Relaxed surfaces of Sc6ZnTe2 (P-62m)

Miller indices refer to the conventional cell with roughly a = 7.6 Å, c = 3.8 Å. A slab's termination, or an adsorbate's site, needn't be the most stable one. Unless it was free, the lattice is the bulk crystal's, which may come from another functional.

A (10-10) slab (12 Sc, 4 Te and 2 Zn atoms), relaxed in LDA:
18
Lattice="3.717 0 0 0 7.6134 0 0 0 26.7399" pbc="T T F"
Sc 0 5.936 7.757
Te 1.858 3.747 7.919
Sc 1.858 0.932 8.302
Zn 0 0.098 10.008
Sc 0 3.075 10.099
Sc 1.858 5.761 10.107
Sc 1.858 0.966 11.695
Te 1.858 3.825 12.286
Sc 0 6.116 12.705
Sc 0 2.309 14.035
Te 1.858 0.018 14.454
Sc 1.858 4.773 15.045
Sc 1.858 1.954 16.633
Sc 0 6.882 16.641
Zn 0 3.905 16.732
Sc 1.858 4.739 18.438
Te 1.858 7.554 18.821
Sc 0 2.129 18.983

A (11-20) slab (18 Sc, 6 Te and 3 Zn atoms), relaxed in LDA with the first 9 atoms held:
27
Lattice="3.717 0 0 0 13.1867 0 0 0 25.3584" pbc="T T F"
Sc 1.858 1.643 11.257
Sc 1.858 11.544 11.257
Zn 0 0 12.205
Te 1.858 4.396 12.205
Te 1.858 8.791 12.205
Sc 0 6.593 12.983
Sc 0 2.623 13.72
Sc 0 10.563 13.72
Sc 1.858 0 14.102
Sc 1.858 4.896 7.541
Sc 1.858 8.291 7.541
Zn 0 6.593 8.317
Te 1.858 2.171 8.423
Te 1.858 11.015 8.423
Sc 0 0 9.214
Sc 0 3.962 9.931
Sc 0 9.225 9.931
Sc 1.858 6.593 10.219
Sc 1.858 4.959 15.067
Sc 1.858 8.228 15.067
Te 1.858 2.159 16.037
Te 1.858 11.028 16.037
Zn 0 6.593 16.067
Sc 0 0 16.565
Sc 0 4.018 17.304
Sc 0 9.169 17.304
Sc 1.858 6.593 18.003

A (21-30) slab (30 Sc, 10 Te and 5 Zn atoms), relaxed in LDA with the first 18 atoms held:
45
Lattice="3.717 0 0 0 20.1431 0 0 0 28.0929" pbc="T T F"
Te 1.858 2.878 12.014
Sc 0 10.056 12.175
Sc 1.858 15.822 12.434
Te 1.858 18.704 12.845
Sc 1.858 7.552 13.046
Sc 1.858 12.596 13.055
Sc 0 0.866 13.193
Sc 0 4.904 13.167
Zn 0 14.388 13.676
Te 1.858 10.072 14.506
Sc 0 17.25 14.667
Sc 1.858 2.873 14.926
Te 1.858 5.755 15.337
Sc 1.858 14.746 15.538
Sc 1.858 19.79 15.547
Sc 0 8.06 15.685
Sc 0 12.098 15.659
Zn 0 1.439 16.168
Sc 1.858 1.415 7.526
Te 1.858 4.228 7.885
Sc 1.858 18.281 8.173
Sc 0 6.376 8.459
Zn 0 20.081 8.637
Te 1.858 15.786 9.556
Sc 0 2.856 9.718
Sc 1.858 8.705 9.821
Te 1.858 11.541 10.373
Sc 1.858 0.332 10.495
Sc 1.858 5.426 10.601
Sc 0 13.81 10.741
Sc 0 17.831 10.7
Zn 0 7.312 11.142
Te 1.858 17.211 17.018
Sc 0 4.332 17.136
Sc 1.858 10.082 17.414
Te 1.858 13 17.853
Sc 0 19.248 17.9
Sc 1.858 6.884 18.012
Sc 0 15.214 17.965
Sc 1.858 1.767 18.076
Zn 0 8.665 18.698
Te 1.858 4.3 19.428
Sc 0 11.403 19.443
Sc 0 6.34 20.325
Sc 1.858 8.995 20.608

A (11-21) slab (24 Sc, 8 Te and 4 Zn atoms), relaxed in LDA with the first 18 atoms held:
36
Lattice="8.4723 0 0 -1.79 8.281 0 0 0 24.2127" pbc="T T F"
Sc 3.384 4.194 10.109
Zn 5.052 6.26 10.114
Sc 1.361 1.687 10.657
Sc 6.805 0.549 10.781
Sc -0.901 6.767 10.781
Sc 6.413 3.769 11.172
Sc 2.33 7.064 11.172
Te 4.236 1.75 11.444
Te 0.815 4.51 11.444
Zn 0 0 12.774
Sc 5.015 6.214 12.769
Sc 2.992 3.708 13.317
Sc 2.52 0.507 13.441
Sc -0.037 2.57 13.441
Sc 5.75 0.804 13.832
Sc -0.429 5.79 13.832
Te 5.867 3.771 14.103
Te 2.446 6.531 14.103
Zn 3.566 4.42 7.49
Sc 1.942 2.406 7.693
Sc 6.106 4.889 8.144
Sc 3.489 7.001 8.144
Sc 6.478 8.028 8.289
Sc 4.878 1.884 8.684
Te 7.713 2.57 8.658
Sc 0.811 5.166 8.684
Te 0.882 8.082 8.658
Sc 6.528 8.09 15.399
Zn 1.519 1.883 15.61
Sc 4.597 5.697 15.9
Sc 4.061 2.504 15.995
Sc 1.589 4.498 15.995
Sc 7.343 2.825 16.3
Sc 1.21 7.774 16.3
Te 5.824 0.329 16.823
Te -0.909 5.762 16.823
